Relaxed point defects in BiSb7Te12 (C2/m)

Each is one defect in a periodic cell, named by the atoms that it adds and removes. Nearby atoms may have rearranged, and its site needn't be the most stable one. Unless it was free, the lattice is the bulk crystal's, which may come from another functional.

One Te vacancy (Bi4Sb28Te47), relaxed in r2SCAN+rVV10:
79
Lattice="-2.4927 8.5958 -10.3445 -2.4927 -8.5958 -10.3445 -19.8835 0 -20.6819" pbc="T T T"
Te -22.347 -0.034 -37.711
Te -21.111 -2.15 -34.716
Te -21.131 2.145 -34.703
Sb -19.885 -0.006 -32.997
Te -18.7 -2.16 -31.053
Te -22.382 -0.009 -31.088
Te -22.363 -4.354 -31.019
Te -14.946 0.004 -31.021
Te -18.673 2.154 -31.022
Sb -17.383 -4.287 -29.067
Sb -17.392 4.286 -29.053
Sb -21.129 6.406 -29.095
Sb -21.081 -6.529 -29.025
Sb -21.51 -2.418 -28.955
Bi -17.513 -0.045 -29.005
Sb -21.15 2.086 -28.953
Te -19.937 -4.302 -27.397
Te -12.419 0.014 -27.393
Te -19.896 4.288 -27.374
Te -16.124 -2.226 -27.332
Te -20.053 -0.064 -27.31
Te -16.16 2.198 -27.32
Te -18.693 -2.226 -24.379
Te -11.156 -2.126 -24.385
Te -14.809 -0.01 -24.394
Te -18.678 2.19 -24.441
Te -14.92 -4.308 -24.338
Te -11.202 2.149 -24.322
Te -14.928 4.295 -24.333
Sb -17.384 4.276 -22.768
Sb -17.389 -4.291 -22.687
Sb -13.645 -2.141 -22.704
Bi -17.381 -0.015 -22.7
Sb -13.69 -6.447 -22.603
Sb -13.651 2.139 -22.618
Sb -13.774 6.47 -22.552
Sb -9.902 0.114 -22.522
Te -12.421 -4.299 -20.652
Te -16.126 -2.165 -20.705
Te -8.722 -2.167 -20.667
Te -19.868 -0.001 -20.69
Te -12.424 0.007 -20.676
Te -16.148 2.158 -20.69
Te -8.693 2.217 -20.695
Te -12.429 4.304 -20.682
Sb -11.256 -6.403 -18.682
Sb -7.429 -4.23 -18.655
Sb -11.215 -2.133 -18.671
Sb -14.899 0.015 -18.726
Bi -7.497 0.037 -18.742
Sb -11.148 2.207 -18.68
Sb -11.136 6.4 -18.655
Sb -7.041 4.5 -18.579
Te -9.961 -4.285 -17.003
Te -6.157 -2.162 -16.994
Te -13.689 -2.136 -17.014
Te -10.015 0.027 -16.98
Te -13.68 2.165 -17.04
Te -6.134 2.237 -16.999
Te -9.869 4.317 -17.037
Te -8.751 -2.192 -14.06
Te -4.989 -4.309 -14.047
Te -12.428 0.008 -13.972
Te -4.879 -0.017 -14.043
Te -8.76 2.19 -14.046
Te -5.005 4.351 -14.027
Sb -7.504 4.353 -12.49
Sb -3.777 -6.478 -12.43
Sb -7.491 -4.239 -12.397
Sb -3.729 -2.142 -12.327
Bi -7.468 -0.058 -12.339
Sb -3.661 2.081 -12.325
Sb -3.739 6.384 -12.274
Te -6.19 -2.176 -10.367
Te -6.191 2.133 -10.254
Te -2.501 4.294 -10.342
Sb -5.086 0.144 -8.51
Te -3.78 2.15 -6.684
Te -2.53 -0.009 -3.639

One interstitial H atom (Bi4HSb28Te48, charge +1), relaxed in r2SCAN+rVV10:
81
Lattice="-2.4927 8.5958 -10.3445 -2.4927 -8.5958 -10.3445 -14.898 0 0.0072" pbc="T T T"
Sb -14.933 0.017 -18.732
Bi -7.505 0.005 -18.69
Te -13.71 -2.131 -17.006
Te -17.406 0.007 -17.017
Te -10.06 0.006 -16.956
Te -13.699 2.146 -17.004
Te -6.191 2.202 -16.967
Te -6.195 -2.177 -16.938
Te -8.727 -2.189 -14.061
Te -8.75 2.226 -14.071
Te -12.407 -4.28 -14.006
Te -4.97 -4.308 -14.019
Te -16.12 -2.142 -14.012
Te -12.414 0.005 -13.997
Te -4.859 -0.002 -14.046
Te -16.119 2.13 -13.99
Te -12.432 4.31 -13.996
Te -4.964 4.291 -13.975
Bi -7.446 -0.002 -12.356
Sb -7.556 4.362 -12.437
Sb -11.173 -6.44 -12.322
Sb -3.738 -6.427 -12.308
Sb -14.926 -4.307 -12.35
Sb -7.477 -4.273 -12.347
Sb -3.713 -2.173 -12.342
Sb -11.18 -2.15 -12.313
Sb -14.873 -0.012 -12.286
Sb -3.627 2.048 -12.255
Sb -11.214 2.172 -12.303
Sb -14.945 4.317 -12.328
Sb -11.228 6.464 -12.297
Sb -3.764 6.462 -12.305
Te -6.207 -2.148 -10.354
Te -2.497 -0.001 -10.36
Te -9.949 -8.586 -10.334
Te -2.5 -8.591 -10.34
Te -13.654 -6.425 -10.332
Te -6.234 -6.42 -10.345
Te -17.385 -4.296 -10.337
Te -9.937 -4.291 -10.336
Te -13.668 -2.161 -10.33
Te -9.94 0.016 -10.339
Te -13.684 2.169 -10.336
Te -6.217 2.196 -10.301
Te -9.954 4.316 -10.34
Te -2.502 4.307 -10.327
Te -13.669 6.444 -10.33
Te -6.249 6.441 -10.338
Sb -5.122 0.22 -8.506
Sb -16.134 -6.442 -8.373
Sb -4.956 -4.351 -8.352
Sb -8.684 -2.147 -8.379
Sb -16.175 2.173 -8.353
Sb -8.719 -6.437 -8.344
Sb -12.364 -4.289 -8.338
Sb -16.078 -2.192 -8.317
Bi -12.432 0.008 -8.334
Sb -8.758 2.208 -8.341
Sb -12.417 4.309 -8.332
Sb -4.967 4.381 -8.304
Sb -16.15 6.446 -8.34
Sb -8.735 6.47 -8.344
Te -14.897 -4.322 -6.654
Te -7.466 -4.291 -6.675
Te -3.749 -2.145 -6.681
Te -7.486 0.047 -6.702
Te -3.787 2.178 -6.688
Te -14.933 4.305 -6.662
Te -7.49 4.313 -6.653
Te -11.139 -2.209 -6.621
Te -14.999 0 -6.622
Te -11.177 2.223 -6.599
H -3.131 -3.149 -5.32
Te -13.709 -2.197 -3.703
Te -6.215 -2.1 -3.694
Te -9.845 0.008 -3.709
Te -2.494 0.013 -3.658
Te -6.19 2.149 -3.664
Te -13.695 2.221 -3.716
Bi -12.42 0.012 -1.998
Sb -4.967 0.025 -1.947

One interstitial H atom (Bi4HSb28Te48, charge -1), loosely relaxed in r2SCAN+rVV10:
81
Lattice="-2.4927 8.5958 -10.3445 -2.4927 -8.5958 -10.3445 -14.898 0 0.0072" pbc="T T T"
Sb -14.919 -0.056 -18.745
Bi -7.482 -0.006 -18.694
Te -13.686 -2.197 -17.024
Te -6.222 -2.246 -17
Te -17.417 -0.155 -17.042
Te -10.037 -0.054 -16.975
Te -13.626 2.021 -16.999
Te -6.201 2.193 -16.953
Te -5.07 4.488 -14.164
Te -4.931 -0.083 -14.105
Te -8.751 2.203 -14.098
Te -12.455 -4.279 -13.969
Te -4.997 -4.296 -13.988
Te -16.133 -2.173 -13.968
Te -8.828 -2.223 -14.02
Te -12.459 -0.042 -13.957
Te -16.061 2.007 -14.007
Te -12.427 4.279 -14.028
Sb -3.77 2.141 -12.488
Bi -7.49 -0.007 -12.363
Sb -14.958 4.276 -12.376
Sb -7.474 4.328 -12.436
Sb -3.797 6.456 -12.403
Sb -11.2 -6.454 -12.324
Sb -14.951 -4.324 -12.281
Sb -7.54 -4.29 -12.318
Sb -3.751 -2.168 -12.329
Sb -11.216 2.145 -12.345
Sb -11.186 6.445 -12.335
Sb -3.752 -6.402 -12.249
Sb -11.263 -2.19 -12.221
Sb -14.916 -0.045 -12.211
Te -2.677 0.247 -10.553
Te -13.685 2.152 -10.354
Te -6.248 2.217 -10.43
Te -9.948 4.303 -10.373
Te -2.557 4.306 -10.447
Te -13.677 6.399 -10.364
Te -6.254 6.459 -10.395
Te -13.666 -6.486 -10.316
Te -6.226 -6.419 -10.337
Te -9.97 -4.339 -10.306
Te -2.472 -4.278 -10.254
Te -6.247 -2.169 -10.331
Te -9.973 -0.012 -10.331
Te -9.953 8.586 -10.349
Te -13.736 -2.248 -10.204
H -16.793 -1.204 -9.247
Sb -5.05 0.043 -8.456
Sb -8.721 -2.189 -8.358
Sb -16.218 2.206 -8.441
Sb -8.7 2.164 -8.41
Sb -12.388 4.266 -8.361
Sb -4.992 4.314 -8.399
Sb -16.165 6.396 -8.411
Sb -8.72 6.436 -8.39
Sb -16.097 -6.497 -8.297
Sb -8.713 -6.47 -8.328
Sb -4.945 -4.304 -8.342
Bi -12.465 -0.029 -8.323
Sb -12.452 -4.379 -8.229
Sb -16.116 -2.248 -7.962
Te -7.488 -4.297 -6.661
Te -3.847 -2.053 -6.665
Te -7.485 0.002 -6.708
Te -3.798 2.17 -6.73
Te -14.941 4.269 -6.715
Te -7.479 4.273 -6.708
Te -11.19 -2.239 -6.586
Te -15.053 0.112 -6.62
Te -11.138 2.196 -6.637
Te -14.708 -4.796 -6.408
Te -13.715 -2.222 -3.765
Te -6.25 -2.062 -3.7
Te -9.867 0.019 -3.716
Te -2.5 0.114 -3.668
Te -13.699 2.234 -3.683
Te -6.233 2.183 -3.675
Bi -12.436 -0.015 -2.01
Sb -4.973 0.026 -1.98
Te -0.02 -0.014 -0.019

One interstitial H atom (Bi4HSb28Te48, atomic moments summing to 0.6 μB), loosely relaxed in r2SCAN+rVV10:
81
Lattice="-2.4927 8.5958 -10.3445 -2.4927 -8.5958 -10.3445 -14.898 0 0.0072" pbc="T T T"
Sb -14.929 -0.035 -18.742
Bi -7.497 -0.012 -18.685
Te -13.705 -2.175 -17.015
Te -6.224 -2.242 -16.986
Te -17.415 -0.095 -17.029
Te -10.058 -0.034 -16.961
Te -13.665 2.076 -17.005
Te -6.206 2.189 -16.96
Te -4.93 -0.047 -14.101
Te -8.764 2.205 -14.071
Te -5.041 4.423 -14.103
Te -12.45 -4.29 -13.987
Te -4.998 -4.305 -13.999
Te -16.146 -2.164 -13.998
Te -8.799 -2.227 -14.039
Te -12.454 -0.024 -13.989
Te -16.109 2.074 -14.02
Te -12.436 4.279 -14.014
Sb -3.792 2.175 -12.507
Bi -7.496 -0.013 -12.35
Sb -14.961 4.291 -12.354
Sb -7.516 4.304 -12.376
Sb -11.197 -6.458 -12.321
Sb -3.759 -6.419 -12.271
Sb -14.953 -4.321 -12.315
Sb -7.526 -4.296 -12.334
Sb -11.246 -2.184 -12.265
Sb -3.75 -2.167 -12.342
Sb -14.911 -0.034 -12.273
Sb -11.231 2.144 -12.32
Sb -11.194 6.44 -12.334
Sb -3.783 6.452 -12.349
Te -2.641 0.213 -10.519
Te -6.236 2.178 -10.386
Te -9.956 4.293 -10.358
Te -2.538 4.294 -10.393
Te -13.679 6.406 -10.354
Te -6.252 6.436 -10.366
Te -13.672 -6.458 -10.326
Te -6.24 -6.429 -10.335
Te -9.972 -4.318 -10.317
Te -2.487 -4.29 -10.294
Te -13.726 -2.206 -10.275
Te -6.234 -2.17 -10.333
Te -9.97 -0.013 -10.337
Te -13.695 2.148 -10.348
Te -9.956 8.586 -10.343
Te -2.509 8.584 -10.347
H -16.8 -1.184 -9.399
Sb -8.704 -2.171 -8.36
Sb -5.03 0.029 -8.432
Sb -16.202 2.186 -8.387
Sb -8.702 2.16 -8.397
Sb -4.982 4.304 -8.372
Sb -16.169 6.402 -8.4
Sb -8.726 6.435 -8.364
Sb -16.125 -6.499 -8.327
Sb -8.715 -6.46 -8.34
Sb -12.404 -4.344 -8.287
Sb -4.951 -4.309 -8.342
Bi -12.46 -0.02 -8.329
Sb -12.406 4.27 -8.342
Sb -16.091 -2.304 -8.063
Te -7.483 -4.296 -6.665
Te -3.787 -2.11 -6.675
Te -7.472 -0.001 -6.694
Te -3.785 2.151 -6.694
Te -14.936 4.281 -6.684
Te -7.481 4.271 -6.689
Te -11.175 -2.231 -6.604
Te -15.041 0.012 -6.614
Te -11.156 2.195 -6.63
Te -14.781 -4.63 -6.474
Te -13.715 -2.213 -3.727
Te -6.23 -2.108 -3.676
Te -9.858 0.009 -3.72
Te -2.502 0.054 -3.656
Te -13.712 2.216 -3.697
Te -6.222 2.155 -3.668
Bi -12.422 -0.006 -2.003
Sb -4.974 0.008 -1.956

One interstitial Mg atom (Bi4MgSb28Te48, charge +2), relaxed in r2SCAN+rVV10:
81
Lattice="-2.4927 8.5958 -10.3445 -2.4927 -8.5958 -10.3445 -14.898 0 0.0072" pbc="T T T"
Sb -14.925 -0.008 -18.74
Bi -7.514 -0.007 -18.669
Te -6.157 2.217 -17.057
Te -13.715 -2.142 -16.981
Te -17.398 0.015 -17.034
Te -10.062 -0.005 -16.954
Te -13.671 2.127 -17.029
Te -6.215 -2.195 -16.945
Te -4.955 -4.304 -14.058
Te -8.715 -2.19 -14.086
Te -4.866 0.002 -14.08
Te -12.372 -4.284 -14.036
Te -16.112 -2.137 -14.048
Te -12.429 0.019 -13.992
Te -16.156 2.135 -13.999
Te -8.763 2.225 -13.973
Te -12.47 4.285 -14.001
Te -4.991 4.305 -13.933
Sb -11.131 -6.461 -12.352
Sb -3.719 -6.436 -12.375
Sb -14.881 -4.307 -12.427
Sb -7.471 -4.293 -12.388
Sb -3.693 -2.16 -12.384
Bi -7.412 -0.008 -12.362
Sb -11.154 -2.148 -12.34
Sb -14.903 -0.01 -12.288
Sb -3.71 2.083 -12.278
Sb -14.999 4.302 -12.336
Sb -11.298 6.407 -12.274
Sb -3.744 6.488 -12.27
Sb -11.325 2.181 -12.245
Sb -7.531 4.296 -12.097
Te -2.499 -8.586 -10.351
Te -13.619 -6.433 -10.354
Te -6.218 -6.449 -10.393
Te -17.33 -4.3 -10.388
Te -9.917 -4.3 -10.364
Te -13.649 -2.168 -10.355
Te -6.198 -2.151 -10.376
Te -2.496 -0.014 -10.352
Te -9.939 0.009 -10.338
Te -6.219 2.15 -10.3
Te -13.718 2.16 -10.329
Te -10.006 4.295 -10.294
Te -2.523 4.294 -10.325
Te -13.688 6.427 -10.327
Te -6.239 6.446 -10.309
Te -9.941 8.582 -10.337
Sb -4.903 -4.303 -8.595
Sb -8.724 -6.509 -8.413
Sb -16.012 -6.414 -8.435
Sb -16.036 -2.191 -8.411
Sb -8.693 -2.107 -8.413
Sb -5.034 0.021 -8.388
Sb -12.337 -4.296 -8.342
Bi -12.432 0.002 -8.336
Sb -16.207 2.134 -8.328
Sb -8.72 2.162 -8.32
Sb -12.456 4.294 -8.259
Sb -4.972 4.305 -8.295
Sb -16.178 6.449 -8.342
Sb -8.743 6.437 -8.307
Te -7.446 -4.296 -6.752
Te -3.728 -2.159 -6.766
Te -14.862 -4.318 -6.679
Te -7.473 -0.004 -6.665
Te -3.778 2.126 -6.652
Te -11.124 -2.211 -6.632
Te -15.007 -0.028 -6.633
Te -11.171 2.201 -6.586
Te -14.966 4.301 -6.647
Te -7.486 4.285 -6.632
Mg -4.97 -4.265 -5.174
Te -13.669 2.201 -3.753
Te -13.724 -2.203 -3.703
Te -9.84 -0.018 -3.704
Te -2.475 -0.003 -3.678
Te -6.167 2.129 -3.691
Te -6.224 -2.155 -3.588
Bi -12.412 0.001 -2
Sb -4.916 0.014 -1.957

One interstitial O atom (Bi4OSb28Te48, charge -2), loosely relaxed in r2SCAN+rVV10:
81
Lattice="-2.4927 8.5958 -10.3445 -2.4927 -8.5958 -10.3445 -14.898 0 0.0072" pbc="T T T"
Bi -7.519 -0.008 -18.718
Sb -14.914 0.061 -18.726
Te -13.709 -2.15 -17.035
Te -6.209 -2.219 -16.998
Te -17.428 -0.038 -17.048
Te -10.052 -0.003 -16.995
Te -13.691 2.147 -17.011
Te -6.215 2.164 -16.995
Te -12.385 -4.296 -14.056
Te -8.697 -2.212 -14.1
Te -16.123 -2.137 -14.052
Te -8.743 2.193 -14.059
Te -4.967 -4.299 -13.999
Te -12.406 0.003 -14.044
Te -4.889 -0.01 -14.045
Te -16.123 2.129 -14.005
Te -12.409 4.258 -13.994
Te -5.029 4.281 -14.024
Sb -14.904 -4.282 -12.368
Sb -11.207 -2.159 -12.37
Sb -3.708 -2.164 -12.354
Sb -7.484 4.273 -12.352
Sb -3.763 6.43 -12.419
Sb -11.165 -6.412 -12.293
Sb -3.727 -6.372 -12.283
Sb -7.537 -4.277 -12.299
Sb -14.875 -0.025 -12.309
Bi -7.478 -0.019 -12.325
Sb -11.203 2.127 -12.294
Sb -3.687 2.082 -12.288
Sb -14.94 4.294 -12.319
Sb -11.17 6.447 -12.345
Te -13.648 -2.155 -10.568
Te -6.233 -6.423 -10.363
Te -17.34 -4.284 -10.362
Te -6.159 -2.165 -10.355
Te -17.344 -0.023 -10.355
Te -6.207 2.144 -10.356
Te -2.524 4.322 -10.4
Te -6.255 6.427 -10.375
Te -9.957 -8.585 -10.337
Te -13.654 -6.393 -10.334
Te -9.965 -4.265 -10.344
Te -9.977 -0.028 -10.319
Te -13.668 2.106 -10.324
Te -9.958 4.286 -10.343
Te -13.662 6.434 -10.342
Sb -16.182 -6.521 -8.431
Sb -8.767 -6.401 -8.359
Sb -8.599 -2.164 -8.366
Sb -4.908 -0.041 -8.388
Sb -8.707 2.123 -8.399
Sb -16.204 2.215 -8.406
Sb -12.402 4.264 -8.356
Sb -4.986 4.31 -8.373
Sb -16.135 6.432 -8.406
Sb -8.726 6.448 -8.365
Sb -4.877 -4.276 -8.331
Bi -12.534 -0.185 -8.129
Sb -12.613 -3.933 -7.997
Sb -15.719 -2.163 -8.028
O -13.684 -2.17 -7.475
Te -7.416 -4.308 -6.683
Te -3.747 -2.152 -6.657
Te -7.407 0.004 -6.704
Te -3.779 2.17 -6.698
Te -14.936 4.326 -6.693
Te -7.47 4.28 -6.701
Te -11.141 2.2 -6.643
Te -15.079 -4.632 -6.498
Te -10.852 -2.16 -6.458
Te -15.109 0.285 -6.502
Te -13.688 -2.212 -3.747
Te -6.208 -2.142 -3.67
Te -9.822 0.049 -3.686
Te -2.53 0.024 -3.675
Te -13.689 2.227 -3.713
Te -6.194 2.162 -3.655
Bi -12.397 0.046 -1.962
Sb -4.949 0.017 -1.949
Te -0.035 -0.039 -0.051

One interstitial O atom (Bi4OSb28Te48), loosely relaxed in r2SCAN+rVV10:
81
Lattice="-2.4927 8.5958 -10.3445 -2.4927 -8.5958 -10.3445 -14.898 0 0.0072" pbc="T T T"
Sb -14.929 0.042 -18.721
Bi -7.483 0.007 -18.693
Te -13.7 -2.113 -17.018
Te -10.048 -0.001 -16.981
Te -17.368 0.117 -17.004
Te -13.68 2.156 -17.002
Te -6.239 2.275 -17.034
Te -6.244 -2.227 -16.947
Te -5.236 -0.442 -14.773
Te -8.852 -2.313 -14.132
Te -8.776 2.223 -14.114
Te -4.96 -4.405 -14.017
Te -12.457 -4.286 -14.012
Te -16.135 -2.049 -14.045
Te -12.431 0.005 -13.986
Te -16.108 2.163 -13.952
Te -4.942 4.207 -13.993
Te -12.426 4.316 -13.991
O -4.2 0.35 -12.993
Bi -7.508 -0.142 -12.666
Sb -3.817 -1.846 -12.564
Sb -7.446 -4.34 -12.369
Sb -7.456 4.267 -12.373
Sb -11.181 -6.443 -12.34
Sb -3.749 -6.433 -12.315
Sb -14.998 -4.273 -12.348
Sb -11.253 -2.19 -12.294
Sb -14.879 0.022 -12.272
Sb -11.203 2.163 -12.306
Sb -14.921 4.326 -12.309
Sb -11.171 6.445 -12.297
Sb -3.744 6.412 -12.312
Sb -3.596 2.12 -12.159
Te -13.674 -6.394 -10.357
Te -6.237 -6.434 -10.372
Te -2.538 -4.199 -10.402
Te -6.22 -2.11 -10.412
Te -9.884 0.001 -10.41
Te -6.241 6.407 -10.362
Te -9.942 -8.584 -10.347
Te -9.946 -4.302 -10.346
Te -13.686 -2.175 -10.325
Te -6.199 2.107 -10.319
Te -13.667 2.177 -10.322
Te -9.954 4.294 -10.333
Te -13.655 6.459 -10.299
Te -17.384 8.568 -10.322
Te -17.321 -0.013 -10.228
Te -17.344 4.372 -10.225
Sb -5.061 4.107 -8.473
Sb -16.155 -6.376 -8.426
Sb -4.967 -4.254 -8.406
Sb -8.669 -2.163 -8.427
Sb -4.971 -0.058 -8.38
Bi -12.411 -0.009 -8.362
Sb -8.723 2.124 -8.363
Sb -8.726 6.447 -8.37
Sb -8.721 -6.435 -8.348
Sb -12.385 -4.281 -8.33
Sb -16.145 -2.159 -8.3
Sb -16.151 2.164 -8.305
Sb -12.409 4.307 -8.314
Sb -16.107 6.482 -8.298
Te -14.908 -4.342 -6.658
Te -7.469 -4.272 -6.7
Te -7.471 -0.023 -6.691
Te -3.793 2.099 -6.676
Te -7.494 4.245 -6.706
Te -11.121 -2.209 -6.639
Te -3.754 -2.182 -6.645
Te -14.964 -0.008 -6.604
Te -11.15 2.197 -6.618
Te -14.902 4.337 -6.607
Te -13.684 -2.215 -3.704
Te -6.187 -2.168 -3.666
Te -9.838 0.003 -3.706
Te -2.475 -0.034 -3.652
Te -6.191 2.126 -3.675
Te -13.688 2.223 -3.716
Bi -12.408 0.016 -1.993
Sb -4.964 -0.03 -1.953

One interstitial N atom (Bi4NSb28Te48, charge -3), relaxed in r2SCAN+rVV10:
81
Lattice="-2.4927 8.5958 -10.3445 -2.4927 -8.5958 -10.3445 -14.898 0 0.0072" pbc="T T T"
Sb -14.969 -0.008 -18.803
Bi -7.465 0.069 -18.674
Te -13.701 -2.142 -17.079
Te -17.388 -0.012 -17.077
Te -13.718 2.083 -17.07
Te -6.204 -2.201 -16.996
Te -10.08 -0.046 -17.029
Te -6.147 2.153 -16.922
Te -4.927 -4.288 -14.074
Te -8.713 -2.206 -14.126
Te -4.836 -0.01 -14.12
Te -8.726 2.207 -14.065
Te -12.422 -4.284 -14.015
Te -16.072 -2.135 -14.049
Te -12.435 -0.007 -14.003
Te -16.137 2.113 -14.002
Te -12.497 4.249 -14.047
Te -4.948 4.257 -13.99
Sb -11.173 6.444 -12.495
Sb -7.454 -4.27 -12.385
Sb -11.178 -2.158 -12.385
Sb -3.741 -2.152 -12.386
Bi -7.411 -0.007 -12.386
Sb -14.932 4.28 -12.354
Sb -11.144 -6.37 -12.31
Sb -3.749 -6.396 -12.306
Sb -14.993 -4.28 -12.297
Sb -11.18 2.084 -12.292
Sb -3.719 2.108 -12.31
Sb -7.481 4.267 -12.306
Sb -3.752 6.436 -12.34
Sb -14.961 -0.026 -12.23
Te -6.164 -2.188 -10.603
Te -2.519 -8.579 -10.355
Te -13.659 -6.416 -10.36
Te -6.234 -6.397 -10.37
Te -9.887 -4.282 -10.394
Te -13.614 -2.162 -10.369
Te -9.889 -0.01 -10.388
Te -13.678 2.147 -10.362
Te -6.206 2.127 -10.359
Te -9.994 4.349 -10.447
Te -2.516 4.28 -10.355
Te -13.689 6.432 -10.386
Te -6.231 6.444 -10.362
Te -2.51 -4.264 -10.347
Te -2.518 -0.035 -10.337
Sb -8.773 -6.546 -8.489
Sb -8.734 2.265 -8.484
Sb -16.207 -6.392 -8.37
Sb -16.047 -2.155 -8.37
Sb -16.227 2.113 -8.357
Sb -12.442 4.308 -8.395
Sb -16.14 6.439 -8.403
Sb -8.704 6.441 -8.436
Sb -12.321 -4.259 -8.311
Bi -12.342 -0.034 -8.336
Sb -4.931 4.261 -8.329
Sb -8.226 -2.172 -7.988
Sb -5.203 -0.421 -7.968
Sb -5.189 -3.91 -7.927
N -6.228 -2.163 -7.362
Te -14.855 -4.335 -6.693
Te -14.932 0.016 -6.654
Te -11.177 2.265 -6.678
Te -14.907 4.309 -6.713
Te -7.496 4.333 -6.718
Te -11.211 -2.221 -6.551
Te -7.666 0.383 -6.559
Te -3.714 2.196 -6.633
Te -7.69 -4.698 -6.541
Te -3.334 -2.155 -6.446
Te -6.19 -2.145 -3.754
Te -9.917 0.036 -3.756
Te -13.732 -2.206 -3.715
Te -13.7 2.245 -3.714
Te -6.188 2.15 -3.694
Te -2.468 0.056 -3.647
Bi -12.405 0.026 -2.005
Sb -4.964 0.033 -1.934
Te -7.498 -0.059 -0.107

One interstitial N atom (Bi4NSb28Te48, charge -1), loosely relaxed in r2SCAN+rVV10:
81
Lattice="-2.4927 8.5958 -10.3445 -2.4927 -8.5958 -10.3445 -14.898 0 0.0072" pbc="T T T"
Bi -7.493 -0.02 -18.754
Sb -14.956 0.059 -18.755
Te -17.417 0.146 -17.07
Te -6.192 -2.198 -17.012
Te -13.682 -2.109 -17.048
Te -10.03 -0.017 -17.017
Te -13.59 2.118 -16.96
Te -6.255 2.181 -17.035
Te -5 -4.292 -14.094
Te -8.761 -2.207 -14.078
Te -16.102 -2.084 -14.059
Te -4.89 0.065 -14.117
Te -8.758 2.208 -14.104
Te -4.961 4.224 -14.103
Te -12.404 -4.268 -14.026
Te -12.406 -0.024 -13.991
Te -16.048 2.084 -13.963
Te -12.393 4.291 -14.009
Sb -3.796 -6.503 -12.509
Sb -14.955 -4.285 -12.395
Sb -7.523 -4.288 -12.354
Sb -3.741 -2.114 -12.431
Bi -7.466 -0.003 -12.382
Sb -7.44 4.264 -12.423
Sb -11.145 6.45 -12.352
Sb -3.718 6.389 -12.353
Sb -11.168 -6.413 -12.325
Sb -11.216 -2.166 -12.289
Sb -11.18 2.144 -12.327
Sb -3.684 2.118 -12.327
Sb -14.911 4.294 -12.336
Sb -14.867 -0.064 -12.229
Te -2.613 -4.306 -10.536
Te -6.229 -6.456 -10.429
Te -6.189 -2.146 -10.399
Te -17.368 -0.043 -10.368
Te -9.932 0.001 -10.354
Te -6.18 2.152 -10.376
Te -17.378 4.328 -10.378
Te -9.923 4.298 -10.37
Te -6.227 6.409 -10.419
Te -13.647 -6.351 -10.336
Te -9.942 -4.292 -10.33
Te -13.648 -2.211 -10.318
Te -13.645 2.145 -10.319
Te -13.625 6.477 -10.326
Sb -16.275 -6.357 -8.521
Sb -8.694 -6.452 -8.422
Sb -5.02 -4.334 -8.358
Sb -16.189 -2.609 -8.427
Sb -8.635 -2.125 -8.422
Sb -4.927 -0.028 -8.444
Sb -8.672 2.161 -8.402
Sb -12.371 4.309 -8.351
Sb -4.94 4.295 -8.38
Sb -8.709 6.446 -8.401
Sb -16.131 6.485 -8.403
Bi -12.507 0.006 -8.316
Sb -16.121 2.119 -8.294
Sb -12.328 -4.2 -7.948
N -15.704 -4.525 -7.774
Te -7.48 -4.3 -6.705
Te -3.775 -2.225 -6.728
Te -7.414 0.012 -6.722
Te -3.759 2.13 -6.699
Te -7.447 4.294 -6.71
Te -14.907 4.365 -6.693
Te -15.015 0.068 -6.631
Te -11.117 2.22 -6.646
Te -10.992 -2.11 -6.539
Te -14.583 -4.023 -6.114
Te -2.509 -0.056 -3.777
Te -13.651 2.231 -3.779
Te -6.195 -2.16 -3.718
Te -9.811 0.042 -3.703
Te -6.206 2.159 -3.691
Te -13.572 -2.154 -3.646
Sb -4.962 -0.018 -2.004
Bi -12.332 0.128 -1.911
Te -0.061 -0.068 -0.157
Te -7.434 0.008 -0.029
